Relaxed structures: Pnma Sr2Si(100) on Fm-3m YN(100)

1 cell of Sr2Si(100) on 4 of YN(100), with [010] along [001]; the film is strained by +2.2% and −4.6% in the plane and +0.7% along its normal. The learned potential PET-MAD placed the film on the substrate, for up to three pairs of terminations. DFT then relaxed up to 6 Å on each side of the interface, with the rest of the substrate held and the rest of the film rigid, and the same atoms of each slab alone.

The strained slab of Pnma Sr2Si(100) alone (12 Si and 24 Sr atoms), relaxed in r2SCAN+rVV10:
36
Lattice="3.4554 3.4554 0 -6.9108 6.9108 0 0 0 38.4" pbc="T T F"
Sr -1.402 4.848 7.465
Sr 1.383 2.061 7.862
Si 1.615 5.284 8.731
Si -3.534 6.98 9.181
Sr -0.612 7.514 9.836
Sr -3.263 10.165 10.747
Sr -0.487 3.93 11.197
Sr -3.267 6.715 12.32
Si 1.486 1.965 13.116
Si -0.243 7.151 13.061
Sr 1.942 4.951 13.889
Sr -2.205 9.103 14.964
Sr -1.507 4.944 15.284
Sr 1.257 2.183 16.362
Si 1.717 5.161 17.136
Si -3.466 6.893 17.188
Sr -0.469 7.365 17.962
Sr -3.234 10.124 19.041
Sr -0.479 3.916 19.359
Sr -3.24 6.678 20.433
Si -0.243 7.151 21.209
Si 1.486 1.965 21.264
Sr 1.942 4.951 22.038
Sr -2.205 9.103 23.113
Sr -1.507 4.944 23.433
Sr 1.257 2.183 24.511
Si 1.717 5.161 25.284
Si -3.466 6.893 25.337
Sr -0.461 7.344 26.055
Sr -3.228 10.117 27.226
Sr -0.462 3.887 27.601
Sr -3.103 6.533 28.549
Si -0.182 7.068 29.236
Si 1.575 1.848 29.666
Sr 1.807 5.064 30.487
Sr -2.323 9.201 30.939
